Relaxed point defects in Bi2TeSe2 (R-3m)

Each is one defect in a periodic cell, named by the atoms that it adds and removes. Nearby atoms may have rearranged, and its site needn't be the most stable one. Unless it was free, the lattice is the bulk crystal's, which may come from another functional.

Mo in place of one Bi atom (Bi19MoSe20Te10, atomic moments summing to 2.6 μB), loosely relaxed in r2SCAN+rVV10:
50
Lattice="-10.5889 3.6681 0 -4.2356 -4.8908 -9.9578 -6.3533 -6.1135 9.9578" pbc="T T T"
Te -4.247 -4.891 -9.937
Bi -8.472 -2.462 -7.816
Bi -12.685 -2.441 -7.795
Se -14.831 -3.66 -6.331
Se -10.568 -3.689 -6.32
Se -6.367 -3.678 -6.323
Se -12.689 0.032 -6.309
Se -16.966 -4.912 -3.625
Se -12.731 -4.9 -3.596
Se -8.478 -4.908 -3.597
Se -14.832 -1.238 -3.613
Se -10.566 -1.244 -3.583
Se -6.367 -1.226 -3.597
Bi -19.08 -6.106 -2.108
Bi -14.85 -6.116 -2.121
Bi -10.599 -6.126 -2.087
Bi -6.369 -6.129 -2.122
Bi -12.713 -2.461 -2.106
Bi -8.485 -2.444 -2.099
Bi -4.232 -2.434 -2.14
Bi -10.582 1.24 -2.094
Te -16.955 -7.32 0.022
Te -12.719 -7.326 0.017
Te -8.479 -7.349 0.008
Te -10.578 -3.67 0.014
Te -8.48 -0.007 0.032
Te -4.249 0.002 0.002
Te -6.251 -3.725 0.067
Te -14.821 -3.566 0.088
Te -12.8 -0.046 0.078
Mo -14.819 -1.223 1.846
Bi -16.907 -4.856 2.144
Bi -12.725 -4.86 2.135
Bi -8.429 -4.882 2.135
Bi -6.342 -1.283 2.125
Bi -2.124 -1.261 2.118
Bi -10.634 -1.223 2.128
Bi -10.588 -8.543 2.171
Se -6.066 -5.946 3.394
Se -4.229 -2.764 3.378
Se -12.985 -2.285 3.393
Se -14.812 -6.1 3.634
Se -10.566 -6.078 3.649
Se -8.485 -2.451 3.627
Se -8.437 -7.333 6.339
Se -14.87 -3.692 6.345
Se -6.365 -3.671 6.349
Se -10.634 -3.636 6.35
Bi -12.739 -4.885 7.871
Bi -8.481 -4.872 7.86

Mo in place of one Bi atom (Bi19MoSe20Te10, charge +2, atomic moments summing to 1 μB), loosely relaxed in r2SCAN+rVV10:
50
Lattice="-10.5889 3.6681 0 -4.2356 -4.8908 -9.9578 -6.3533 -6.1135 9.9578" pbc="T T T"
Te -4.239 -4.887 -9.923
Bi -8.461 -2.495 -7.802
Bi -12.646 -2.42 -7.76
Se -10.566 -3.7 -6.29
Se -6.339 -3.693 -6.316
Se -14.811 -3.624 -6.325
Se -12.663 0.039 -6.297
Se -16.957 -4.897 -3.635
Se -12.738 -4.892 -3.584
Se -8.472 -4.907 -3.594
Se -10.556 -1.26 -3.567
Se -14.832 -1.239 -3.614
Se -6.365 -1.243 -3.605
Bi -19.049 -6.086 -2.152
Bi -14.832 -6.114 -2.111
Bi -10.594 -6.135 -2.097
Bi -6.387 -6.122 -2.1
Bi -8.492 -2.466 -2.086
Bi -12.745 -2.436 -2.13
Bi -4.246 -2.444 -2.116
Bi -10.599 1.244 -2.113
Te -8.482 -7.353 0.013
Te -16.948 -7.332 0.038
Te -12.716 -7.331 0.027
Te -4.262 0.005 -0.005
Te -6.21 -3.751 0.13
Te -10.582 -3.678 0.056
Te -14.821 -3.504 0.139
Te -12.847 -0.076 0.118
Te -8.481 -0.007 0.074
Mo -14.843 -1.253 2.045
Bi -16.913 -4.95 2.074
Bi -12.768 -4.934 2.114
Bi -8.538 -4.822 2.066
Bi -6.386 -1.248 2.119
Bi -2.029 -1.208 2.068
Bi -10.586 -1.134 2.085
Bi -10.572 -8.543 2.186
Se -6.034 -5.934 3.348
Se -4.207 -2.804 3.317
Se -13.02 -2.262 3.364
Se -14.832 -6.129 3.64
Se -10.588 -6.059 3.635
Se -8.527 -2.415 3.605
Se -8.448 -7.352 6.341
Se -14.884 -3.691 6.315
Se -6.361 -3.682 6.327
Se -10.624 -3.626 6.334
Bi -12.703 -4.897 7.792
Bi -8.473 -4.897 7.857

Mo in place of one Bi atom (Bi19MoSe20Te10, charge +3), relaxed in HSE06:
50
Lattice="-10.5889 3.6681 0 -4.2356 -4.8908 -9.9578 -6.3533 -6.1135 9.9578" pbc="T T T"
Te -4.235 -4.875 -9.917
Bi -8.454 -2.525 -7.827
Bi -12.647 -2.404 -7.764
Se -10.582 -3.719 -6.363
Se -6.319 -3.692 -6.373
Se -14.826 -3.609 -6.383
Se -12.654 0.035 -6.339
Se -16.958 -4.9 -3.592
Se -14.83 -1.237 -3.563
Se -6.361 -1.239 -3.554
Se -12.747 -4.886 -3.519
Se -8.464 -4.883 -3.52
Se -10.556 -1.259 -3.492
Bi -19.038 -6.066 -2.146
Bi -14.826 -6.103 -2.082
Bi -10.586 -6.134 -2.07
Bi -6.381 -6.123 -2.073
Bi -8.504 -2.464 -2.056
Bi -4.265 -2.456 -2.074
Bi -12.772 -2.433 -2.09
Bi -10.62 1.261 -2.104
Te -8.478 -7.352 0.012
Te -12.717 -7.326 0.043
Te -4.267 0.002 -0.02
Te -16.954 -7.327 0.056
Te -10.581 -3.672 0.058
Te -8.47 0.007 0.111
Te -6.141 -3.795 0.169
Te -14.818 -3.462 0.186
Te -12.895 -0.102 0.167
Bi -16.901 -5.01 2.014
Bi -12.78 -5.013 2.044
Bi -8.575 -4.804 2.017
Bi -6.456 -1.218 2.028
Bi -1.972 -1.162 1.987
Bi -10.579 -1.104 2.05
Mo -14.829 -1.211 2.117
Bi -10.55 -8.538 2.174
Se -6.016 -5.919 3.252
Se -4.201 -2.841 3.266
Se -13.037 -2.275 3.271
Se -8.527 -2.406 3.532
Se -14.823 -6.16 3.568
Se -10.593 -6.067 3.572
Se -8.445 -7.345 6.397
Se -14.902 -3.705 6.386
Se -6.364 -3.681 6.39
Se -10.618 -3.619 6.391
Bi -12.683 -4.916 7.797
Bi -8.479 -4.914 7.867

Mo in place of one Bi atom (Bi19MoSe20Te10, charge +2, atomic moments summing to 1 μB), loosely relaxed in HSE06:
50
Lattice="-10.5889 3.6681 0 -4.2356 -4.8908 -9.9578 -6.3533 -6.1135 9.9578" pbc="T T T"
Te -4.246 -4.885 -9.931
Bi -8.454 -2.5 -7.833
Bi -12.642 -2.427 -7.794
Se -10.567 -3.696 -6.357
Se -6.332 -3.693 -6.378
Se -14.806 -3.623 -6.383
Se -12.665 0.031 -6.368
Se -16.961 -4.894 -3.567
Se -14.828 -1.236 -3.561
Se -12.743 -4.889 -3.526
Se -8.472 -4.893 -3.529
Se -10.554 -1.263 -3.505
Se -6.363 -1.235 -3.544
Bi -19.054 -6.081 -2.122
Bi -14.834 -6.111 -2.081
Bi -10.597 -6.134 -2.068
Bi -6.393 -6.118 -2.075
Bi -8.492 -2.46 -2.054
Bi -12.754 -2.432 -2.106
Bi -4.248 -2.443 -2.08
Bi -10.603 1.244 -2.078
Te -16.95 -7.328 0.041
Te -12.715 -7.323 0.025
Te -8.477 -7.35 0.008
Te -4.262 0.003 -0.006
Te -6.179 -3.766 0.148
Te -10.582 -3.679 0.059
Te -12.879 -0.099 0.137
Te -8.479 -0.012 0.077
Te -14.82 -3.471 0.157
Bi -16.904 -4.973 2.033
Bi -8.551 -4.808 2.027
Mo -14.848 -1.259 2.02
Bi -2.017 -1.215 2.03
Bi -10.58 -1.126 2.05
Bi -12.773 -4.929 2.085
Bi -6.381 -1.258 2.079
Bi -10.571 -8.54 2.151
Se -4.203 -2.803 3.243
Se -6.023 -5.935 3.267
Se -13.017 -2.259 3.293
Se -8.522 -2.415 3.541
Se -14.83 -6.133 3.58
Se -10.589 -6.062 3.565
Se -8.451 -7.355 6.413
Se -14.891 -3.702 6.39
Se -6.37 -3.681 6.399
Se -10.628 -3.623 6.407
Bi -12.701 -4.903 7.828
Bi -8.474 -4.902 7.897

Mo in place of one Bi atom (Bi19MoSe20Te10, charge +1, atomic moments summing to 1.9 μB), relaxed in HSE06:
50
Lattice="-10.5889 3.6681 0 -4.2356 -4.8908 -9.9578 -6.3533 -6.1135 9.9578" pbc="T T T"
Te -4.248 -4.88 -9.939
Bi -8.46 -2.486 -7.845
Bi -12.663 -2.438 -7.819
Se -10.574 -3.697 -6.377
Se -6.344 -3.692 -6.39
Se -14.824 -3.639 -6.386
Se -12.677 0.027 -6.376
Se -16.962 -4.898 -3.564
Se -14.828 -1.237 -3.552
Se -12.738 -4.894 -3.533
Se -8.476 -4.895 -3.529
Se -10.558 -1.256 -3.508
Se -6.37 -1.231 -3.539
Bi -19.064 -6.087 -2.098
Bi -14.839 -6.112 -2.083
Bi -10.595 -6.125 -2.056
Bi -6.383 -6.12 -2.089
Bi -12.73 -2.459 -2.088
Bi -8.494 -2.45 -2.052
Bi -4.248 -2.437 -2.093
Bi -10.598 1.241 -2.063
Te -16.951 -7.325 0.03
Te -12.717 -7.322 0.021
Te -8.476 -7.349 0.008
Te -10.583 -3.675 0.033
Te -8.486 -0.008 0.047
Te -4.249 0.005 -0.006
Te -6.199 -3.753 0.115
Te -14.824 -3.499 0.127
Te -12.854 -0.085 0.113
Mo -14.822 -1.216 1.927
Bi -2.057 -1.236 2.042
Bi -10.574 -8.535 2.141
Bi -16.891 -4.923 2.083
Bi -12.748 -4.895 2.095
Bi -8.471 -4.849 2.072
Bi -6.381 -1.268 2.073
Bi -10.621 -1.184 2.089
Se -6.054 -5.953 3.271
Se -4.217 -2.774 3.264
Se -12.998 -2.283 3.318
Se -14.816 -6.125 3.585
Se -10.578 -6.068 3.575
Se -8.499 -2.43 3.56
Se -8.45 -7.345 6.41
Se -14.891 -3.701 6.41
Se -6.36 -3.671 6.406
Se -10.63 -3.626 6.417
Bi -12.728 -4.897 7.871
Bi -8.477 -4.888 7.887

Mo in place of one Bi atom (Bi19MoSe20Te10, atomic moments summing to 2.7 μB), loosely relaxed in HSE06:
50
Lattice="-10.5889 3.6681 0 -4.2356 -4.8908 -9.9578 -6.3533 -6.1135 9.9578" pbc="T T T"
Te -4.251 -4.885 -9.945
Bi -8.466 -2.46 -7.846
Bi -12.684 -2.445 -7.834
Se -14.829 -3.663 -6.399
Se -10.57 -3.687 -6.396
Se -6.366 -3.677 -6.392
Se -12.692 0.027 -6.387
Se -16.963 -4.899 -3.545
Se -12.736 -4.893 -3.531
Se -8.48 -4.901 -3.522
Se -14.83 -1.241 -3.544
Se -10.563 -1.25 -3.517
Se -6.367 -1.223 -3.531
Bi -19.083 -6.106 -2.075
Bi -14.851 -6.116 -2.087
Bi -10.605 -6.12 -2.055
Bi -6.377 -6.117 -2.091
Bi -12.712 -2.462 -2.075
Bi -8.482 -2.442 -2.064
Bi -4.245 -2.437 -2.105
Bi -10.591 1.242 -2.062
Te -16.956 -7.324 0.021
Te -12.716 -7.327 0.013
Te -8.48 -7.35 0.007
Te -10.579 -3.671 0.015
Te -8.48 -0.009 0.026
Te -4.249 0.001 0.002
Te -6.224 -3.737 0.077
Te -14.819 -3.539 0.094
Te -12.823 -0.062 0.086
Mo -14.817 -1.224 1.804
Bi -10.59 -8.544 2.139
Bi -16.899 -4.855 2.115
Bi -12.723 -4.855 2.103
Bi -8.415 -4.88 2.105
Bi -6.335 -1.292 2.089
Bi -2.123 -1.269 2.086
Bi -10.634 -1.226 2.095
Se -6.078 -5.957 3.315
Se -4.227 -2.748 3.3
Se -12.969 -2.291 3.312
Se -14.808 -6.095 3.572
Se -10.561 -6.079 3.572
Se -8.478 -2.451 3.558
Se -8.457 -7.336 6.418
Se -14.872 -3.703 6.424
Se -6.373 -3.668 6.429
Se -10.626 -3.636 6.429
Bi -12.737 -4.886 7.908
Bi -8.481 -4.875 7.897

Mo in place of one Bi atom (Bi19MoSe20Te10, charge -1, atomic moments summing to 2 μB), loosely relaxed in HSE06:
50
Lattice="-10.5889 3.6681 0 -4.2356 -4.8908 -9.9578 -6.3533 -6.1135 9.9578" pbc="T T T"
Te -4.266 -4.883 -9.924
Bi -8.461 -2.461 -7.842
Bi -12.686 -2.449 -7.823
Se -14.847 -3.679 -6.403
Se -10.584 -3.7 -6.399
Se -6.374 -3.694 -6.398
Se -12.673 0.034 -6.392
Se -16.978 -4.924 -3.532
Se -12.743 -4.917 -3.523
Se -8.493 -4.914 -3.52
Se -14.829 -1.233 -3.53
Se -10.53 -1.214 -3.514
Se -6.333 -1.202 -3.526
Bi -19.101 -6.119 -2.055
Bi -14.862 -6.133 -2.076
Bi -10.621 -6.119 -2.055
Bi -6.399 -6.127 -2.092
Bi -12.724 -2.447 -2.097
Bi -8.474 -2.417 -2.085
Bi -4.232 -2.421 -2.108
Bi -10.568 1.259 -2.063
Te -8.478 -7.355 0.011
Te -16.964 -7.32 0.036
Te -12.717 -7.336 0.031
Te -10.563 -3.674 -0.003
Te -8.481 -0.009 0.022
Te -4.26 -0.004 0.015
Te -6.229 -3.739 0.06
Te -14.796 -3.545 0.067
Te -12.806 -0.067 0.07
Mo -14.821 -1.218 1.786
Bi -10.575 -8.542 2.15
Bi -12.713 -4.86 2.087
Bi -8.429 -4.871 2.084
Bi -16.883 -4.826 2.122
Bi -6.353 -1.301 2.084
Bi -2.136 -1.286 2.108
Bi -10.651 -1.236 2.075
Se -6.063 -5.927 3.32
Se -4.262 -2.773 3.314
Se -12.972 -2.295 3.302
Se -14.793 -6.083 3.567
Se -10.552 -6.065 3.571
Se -8.495 -2.459 3.552
Se -8.439 -7.321 6.414
Se -14.861 -3.693 6.415
Se -6.383 -3.693 6.43
Se -10.627 -3.642 6.422
Bi -12.724 -4.867 7.933
Bi -8.472 -4.877 7.914

Mo in place of one Bi atom (Bi19MoSe20Te10, charge -3), loosely relaxed in HSE06:
50
Lattice="-10.5889 3.6681 0 -4.2356 -4.8908 -9.9578 -6.3533 -6.1135 9.9578" pbc="T T T"
Bi -8.345 -2.451 -7.81
Bi -12.736 -2.429 -7.826
Se -10.565 -3.633 -6.377
Se -12.692 0.021 -6.411
Se -14.735 -3.815 -6.313
Se -6.314 -3.466 -6.316
Se -12.714 -5.133 -3.642
Se -14.851 -1.24 -3.648
Se -10.513 -1.208 -3.569
Se -6.474 -1.09 -3.574
Se -16.926 -4.878 -3.513
Se -8.453 -4.885 -3.531
Bi -12.653 -2.463 -2.275
Bi -4.131 -2.426 -2.209
Bi -14.833 -6.088 -2.086
Bi -10.59 -6.095 -2.073
Bi -6.334 -6.096 -2.054
Bi -8.405 -2.381 -2.071
Bi -10.515 1.319 -2.081
Bi -19.104 -6.16 -1.965
Te -12.8 -0.188 -0.323
Te -10.602 -3.651 -0.074
Te -12.7 -7.314 0.019
Te -8.436 -7.312 -0.015
Te -4.206 -0.068 0.035
Te -8.542 -0.001 -0.015
Te -0.045 -0.02 0.012
Te -16.946 -7.293 0.057
Te -6.108 -3.674 0.074
Te -14.717 -3.359 0.158
Mo -14.505 -0.886 1.838
Bi -8.293 -4.852 1.979
Bi -16.781 -4.74 2.024
Bi -12.609 -4.8 2.137
Bi -6.401 -1.184 2.127
Bi -10.613 -8.535 2.201
Bi -2.539 -2.135 2.277
Bi -10.676 -1.318 2.263
Se -5.904 -5.821 3.17
Se -13.03 -2.179 3.396
Se -14.768 -6.025 3.517
Se -10.46 -6.034 3.547
Se -4.709 -2.827 3.633
Se -8.481 -2.462 3.552
Se -8.395 -7.303 6.367
Se -14.806 -3.642 6.43
Se -6.374 -3.716 6.475
Se -10.632 -3.614 6.47
Bi -12.707 -4.94 8.025
Bi -8.485 -4.819 7.952

Mo in place of one Bi atom (Bi19MoSe20Te10, charge -2, atomic moments summing to 1.1 μB), relaxed in HSE06:
50
Lattice="-10.5889 3.6681 0 -4.2356 -4.8908 -9.9578 -6.3533 -6.1135 9.9578" pbc="T T T"
Bi -8.346 -2.46 -7.789
Bi -12.698 -2.41 -7.821
Se -14.747 -3.772 -6.404
Se -10.55 -3.642 -6.376
Se -12.668 0.039 -6.401
Se -6.309 -3.508 -6.329
Se -12.705 -5.092 -3.62
Se -14.83 -1.202 -3.603
Se -10.498 -1.201 -3.568
Se -16.93 -4.864 -3.519
Se -8.449 -4.897 -3.536
Se -6.346 -1.143 -3.535
Bi -12.668 -2.446 -2.245
Bi -14.835 -6.082 -2.102
Bi -10.602 -6.12 -2.074
Bi -6.362 -6.112 -2.072
Bi -8.439 -2.388 -2.098
Bi -4.18 -2.409 -2.148
Bi -10.53 1.342 -2.098
Bi -19.104 -6.172 -1.947
Te -12.746 -0.21 -0.2
Te -10.554 -3.678 -0.072
Te -16.923 -7.298 0.037
Te -12.694 -7.297 0.026
Te -8.429 -7.323 -0.018
Te -8.489 0.022 -0.035
Te -0.039 -0.019 0.016
Te -6.141 -3.669 0.087
Te -4.211 -0.048 0.075
Te -14.726 -3.368 0.158
Mo -14.631 -0.935 1.827
Bi -8.357 -4.87 2.008
Bi -16.816 -4.778 2.041
Bi -12.67 -4.8 2.098
Bi -10.57 -1.234 2.1
Bi -6.43 -1.187 2.097
Bi -10.623 -8.534 2.194
Bi -2.599 -2.094 2.32
Se -5.95 -5.872 3.205
Se -12.895 -2.195 3.316
Se -14.754 -6.019 3.547
Se -10.487 -6.037 3.545
Se -8.528 -2.46 3.547
Se -4.769 -2.84 3.65
Se -8.42 -7.29 6.381
Se -14.807 -3.659 6.432
Se -10.611 -3.605 6.443
Se -6.39 -3.739 6.478
Bi -8.47 -4.845 7.943
Bi -12.631 -4.896 8.004

V in place of one Bi atom (Bi19Se20Te10V, charge +2), relaxed in r2SCAN+rVV10:
50
Lattice="-10.5889 3.6681 0 -4.2356 -4.8908 -9.9578 -6.3533 -6.1135 9.9578" pbc="T T T"
Te -4.242 -4.881 -9.906
Bi -8.463 -2.502 -7.801
Bi -12.656 -2.412 -7.748
Se -10.572 -3.719 -6.308
Se -6.341 -3.698 -6.318
Se -14.833 -3.628 -6.329
Se -12.657 0.045 -6.288
Se -16.962 -4.908 -3.644
Se -12.736 -4.893 -3.586
Se -8.465 -4.898 -3.586
Se -10.551 -1.256 -3.552
Se -14.827 -1.241 -3.614
Se -6.364 -1.234 -3.607
Bi -19.047 -6.088 -2.152
Bi -14.829 -6.092 -2.097
Bi -10.591 -6.134 -2.096
Bi -6.375 -6.13 -2.109
Bi -8.481 -2.466 -2.075
Bi -12.739 -2.445 -2.115
Bi -4.252 -2.449 -2.12
Bi -10.619 1.244 -2.101
Te -8.482 -7.355 0.015
Te -16.953 -7.318 0.048
Te -12.715 -7.319 0.039
Te -10.572 -3.674 0.049
Te -4.261 0.003 -0.009
Te -6.169 -3.779 0.136
Te -12.866 -0.085 0.127
Te -8.473 0.002 0.096
Te -14.821 -3.492 0.15
Bi -2.03 -1.209 2.044
Bi -16.897 -4.936 2.077
Bi -12.769 -4.938 2.098
Bi -8.51 -4.833 2.077
Bi -6.414 -1.258 2.081
V -14.84 -1.217 2.072
Bi -10.619 -1.149 2.092
Bi -10.566 -8.535 2.207
Se -5.993 -5.908 3.299
Se -4.213 -2.882 3.289
Se -13.074 -2.253 3.308
Se -14.821 -6.132 3.631
Se -10.585 -6.055 3.64
Se -8.52 -2.421 3.601
Se -8.441 -7.339 6.341
Se -14.894 -3.698 6.333
Se -6.358 -3.68 6.33
Se -10.628 -3.617 6.339
Bi -12.709 -4.897 7.8
Bi -8.483 -4.887 7.846

V in place of one Bi atom (Bi19Se20Te10V, atomic moments summing to 1.8 μB), loosely relaxed in r2SCAN+rVV10:
50
Lattice="-10.5889 3.6681 0 -4.2356 -4.8908 -9.9578 -6.3533 -6.1135 9.9578" pbc="T T T"
Te -4.245 -4.884 -9.933
Bi -8.468 -2.473 -7.815
Bi -12.678 -2.436 -7.794
Se -14.832 -3.653 -6.33
Se -10.571 -3.695 -6.322
Se -6.359 -3.689 -6.331
Se -12.68 0.036 -6.318
Se -16.963 -4.907 -3.621
Se -12.73 -4.9 -3.595
Se -8.478 -4.907 -3.597
Se -14.831 -1.233 -3.615
Se -10.557 -1.249 -3.568
Se -6.368 -1.232 -3.598
Bi -19.075 -6.106 -2.116
Bi -14.843 -6.093 -2.095
Bi -10.595 -6.127 -2.089
Bi -6.37 -6.128 -2.117
Bi -12.712 -2.457 -2.111
Bi -8.468 -2.458 -2.075
Bi -4.236 -2.435 -2.133
Bi -10.6 1.222 -2.07
Te -16.953 -7.327 0.022
Te -12.717 -7.327 0.018
Te -8.479 -7.347 0.009
Te -10.585 -3.671 0.018
Te -8.481 -0.008 0.039
Te -4.247 0.005 0.001
Te -6.235 -3.734 0.075
Te -14.822 -3.545 0.085
Te -12.817 -0.058 0.078
V -14.825 -1.216 1.949
Bi -16.892 -4.859 2.127
Bi -12.738 -4.861 2.128
Bi -8.426 -4.874 2.12
Bi -6.351 -1.294 2.118
Bi -2.11 -1.266 2.095
Bi -10.649 -1.21 2.125
Bi -10.583 -8.538 2.171
Se -4.226 -2.777 3.339
Se -6.051 -5.944 3.358
Se -13.007 -2.284 3.363
Se -14.815 -6.102 3.636
Se -10.575 -6.066 3.637
Se -8.491 -2.443 3.62
Se -8.442 -7.339 6.345
Se -6.36 -3.672 6.344
Se -14.877 -3.691 6.355
Se -10.632 -3.631 6.358
Bi -12.739 -4.884 7.855
Bi -8.487 -4.875 7.854

V in place of one Bi atom (Bi19Se20Te10V, charge -2, atomic moments summing to 3.3 μB), loosely relaxed in r2SCAN+rVV10:
50
Lattice="-10.5889 3.6681 0 -4.2356 -4.8908 -9.9578 -6.3533 -6.1135 9.9578" pbc="T T T"
Te -4.267 -4.883 -9.927
Bi -12.698 -2.463 -7.788
Bi -8.452 -2.448 -7.813
Se -10.578 -3.694 -6.356
Se -6.378 -3.684 -6.356
Se -12.676 0.034 -6.353
Se -14.863 -3.698 -6.349
Se -16.991 -4.932 -3.59
Se -12.746 -4.917 -3.584
Se -8.491 -4.913 -3.585
Se -14.816 -1.225 -3.59
Se -10.536 -1.215 -3.562
Se -6.332 -1.201 -3.585
Bi -19.102 -6.126 -2.081
Bi -14.875 -6.111 -2.076
Bi -10.628 -6.114 -2.102
Bi -6.39 -6.121 -2.133
Bi -12.703 -2.446 -2.115
Bi -8.446 -2.431 -2.1
Bi -4.218 -2.428 -2.132
Bi -10.591 1.242 -2.058
Te -16.974 -7.328 0.024
Te -12.716 -7.33 0.013
Te -8.477 -7.344 0.002
Te -10.564 -3.67 -0.024
Te -6.252 -3.721 0.02
Te -14.805 -3.572 0.03
Te -12.79 -0.058 0.048
Te -8.484 -0.007 0.009
Te -4.259 0.004 0.013
V -14.829 -1.23 1.858
Bi -8.388 -4.89 2.132
Bi -16.876 -4.797 2.149
Bi -12.701 -4.827 2.126
Bi -10.665 -1.269 2.129
Bi -6.331 -1.318 2.125
Bi -2.172 -1.311 2.144
Bi -10.57 -8.544 2.178
Se -6.094 -5.952 3.403
Se -4.264 -2.736 3.387
Se -12.95 -2.311 3.377
Se -14.785 -6.068 3.617
Se -10.542 -6.057 3.621
Se -8.484 -2.465 3.618
Se -8.433 -7.314 6.36
Se -14.865 -3.687 6.37
Se -6.385 -3.691 6.364
Se -10.628 -3.644 6.372
Bi -12.735 -4.866 7.898
Bi -8.481 -4.865 7.876

V in place of one Bi atom (Bi19Se20Te10V, charge -4, atomic moments summing to 1.9 μB), loosely relaxed in r2SCAN+rVV10:
50
Lattice="-10.5889 3.6681 0 -4.2356 -4.8908 -9.9578 -6.3533 -6.1135 9.9578" pbc="T T T"
Te -4.284 -4.869 -9.891
Bi -12.705 -2.474 -7.767
Bi -8.444 -2.478 -7.828
Se -14.881 -3.708 -6.351
Se -10.568 -3.716 -6.37
Se -6.377 -3.697 -6.371
Se -12.669 0.053 -6.366
Se -17.018 -4.963 -3.574
Se -12.747 -4.94 -3.566
Se -8.479 -4.908 -3.577
Se -14.806 -1.228 -3.591
Se -10.521 -1.174 -3.554
Se -6.316 -1.168 -3.574
Bi -19.121 -6.106 -2.08
Bi -14.877 -6.114 -2.06
Bi -10.624 -6.078 -2.102
Bi -6.389 -6.126 -2.143
Bi -12.702 -2.429 -2.119
Bi -8.457 -2.398 -2.122
Bi -4.206 -2.428 -2.146
Bi -10.584 1.285 -2.045
Te -16.982 -7.325 0.045
Te -12.708 -7.318 0.017
Te -8.475 -7.342 0.001
Te -10.545 -3.659 -0.036
Te -6.242 -3.723 -0.014
Te -14.784 -3.576 0.009
Te -12.797 -0.069 0.039
Te -8.5 -0.018 0.036
Te -4.265 -0.007 0.016
V -14.835 -1.239 1.813
Bi -8.372 -4.903 2.13
Bi -12.694 -4.836 2.126
Bi -2.18 -1.35 2.141
Bi -6.32 -1.338 2.121
Bi -10.581 -8.555 2.194
Bi -16.864 -4.802 2.157
Bi -10.672 -1.3 2.174
Se -6.054 -5.939 3.384
Se -4.276 -2.783 3.373
Se -13.012 -2.316 3.362
Se -14.771 -6.073 3.593
Se -10.531 -6.024 3.608
Se -8.488 -2.472 3.617
Se -8.392 -7.285 6.365
Se -14.883 -3.683 6.377
Se -6.394 -3.704 6.38
Se -10.648 -3.64 6.387
Bi -12.748 -4.854 7.921
Bi -8.487 -4.846 7.869

V in place of one Bi atom (Bi19Se20Te10V, charge -1, atomic moments summing to 2.6 μB), loosely relaxed in r2SCAN+rVV10:
50
Lattice="-10.5889 3.6681 0 -4.2356 -4.8908 -9.9578 -6.3533 -6.1135 9.9578" pbc="T T T"
Te -4.248 -4.885 -9.95
Bi -8.469 -2.453 -7.827
Bi -12.697 -2.449 -7.823
Se -14.836 -3.675 -6.345
Se -10.572 -3.677 -6.345
Se -6.369 -3.67 -6.341
Se -12.696 0.024 -6.339
Se -16.963 -4.91 -3.607
Se -12.729 -4.904 -3.596
Se -8.484 -4.912 -3.596
Se -14.832 -1.238 -3.603
Se -10.569 -1.242 -3.576
Se -6.367 -1.227 -3.593
Bi -19.091 -6.12 -2.102
Bi -14.853 -6.093 -2.095
Bi -10.602 -6.119 -2.095
Bi -6.368 -6.124 -2.122
Bi -12.696 -2.46 -2.097
Bi -8.458 -2.454 -2.079
Bi -4.234 -2.434 -2.138
Bi -10.608 1.218 -2.068
Te -16.958 -7.327 0.012
Te -12.714 -7.332 0.003
Te -8.478 -7.345 0.003
Te -10.581 -3.672 -0.002
Te -6.26 -3.717 0.038
Te -8.48 -0.009 0.007
Te -4.246 0 0.003
Te -14.824 -3.573 0.054
Te -12.792 -0.046 0.054
V -14.813 -1.212 1.898
Bi -12.714 -4.823 2.139
Bi -10.655 -1.252 2.137
Bi -6.319 -1.303 2.129
Bi -2.162 -1.287 2.132
Bi -10.591 -8.544 2.154
Bi -8.388 -4.899 2.152
Bi -16.898 -4.813 2.156
Se -6.096 -5.961 3.414
Se -4.238 -2.702 3.405
Se -12.937 -2.313 3.406
Se -14.806 -6.083 3.624
Se -10.565 -6.084 3.63
Se -8.466 -2.461 3.621
Se -8.449 -7.332 6.348
Se -14.865 -3.692 6.366
Se -6.372 -3.673 6.359
Se -10.626 -3.64 6.366
Bi -12.747 -4.875 7.878
Bi -8.495 -4.868 7.856

V in place of one Bi atom (Bi19Se20Te10V, charge +1, atomic moments summing to 1.1 μB), loosely relaxed in r2SCAN+rVV10:
50
Lattice="-10.5889 3.6681 0 -4.2356 -4.8908 -9.9578 -6.3533 -6.1135 9.9578" pbc="T T T"
Te -4.247 -4.892 -9.926
Bi -8.464 -2.481 -7.805
Bi -12.661 -2.426 -7.773
Se -10.564 -3.696 -6.305
Se -6.352 -3.694 -6.32
Se -14.819 -3.643 -6.327
Se -12.67 0.043 -6.309
Se -16.963 -4.902 -3.625
Se -12.733 -4.897 -3.592
Se -8.475 -4.909 -3.596
Se -10.552 -1.255 -3.567
Se -14.829 -1.237 -3.615
Se -6.361 -1.233 -3.602
Bi -19.064 -6.102 -2.133
Bi -14.837 -6.096 -2.095
Bi -10.598 -6.136 -2.096
Bi -6.382 -6.129 -2.108
Bi -8.473 -2.461 -2.08
Bi -12.729 -2.446 -2.127
Bi -4.24 -2.437 -2.126
Bi -10.602 1.228 -2.081
Te -8.482 -7.353 0.009
Te -16.951 -7.325 0.032
Te -12.717 -7.323 0.023
Te -10.573 -3.679 0.039
Te -4.255 0.003 0.003
Te -6.213 -3.749 0.112
Te -14.821 -3.515 0.111
Te -12.844 -0.075 0.103
Te -8.478 -0.013 0.064
V -14.836 -1.243 1.981
Bi -16.898 -4.886 2.101
Bi -12.759 -4.873 2.122
Bi -8.481 -4.846 2.089
Bi -6.359 -1.286 2.126
Bi -2.075 -1.252 2.089
Bi -10.624 -1.172 2.097
Bi -10.584 -8.542 2.183
Se -6.006 -5.916 3.326
Se -4.216 -2.829 3.307
Se -13.046 -2.248 3.347
Se -14.823 -6.106 3.636
Se -10.584 -6.058 3.631
Se -8.516 -2.432 3.608
Se -8.444 -7.349 6.35
Se -14.883 -3.698 6.339
Se -6.364 -3.68 6.335
Se -10.63 -3.624 6.352
Bi -12.718 -4.886 7.83
Bi -8.479 -4.883 7.865
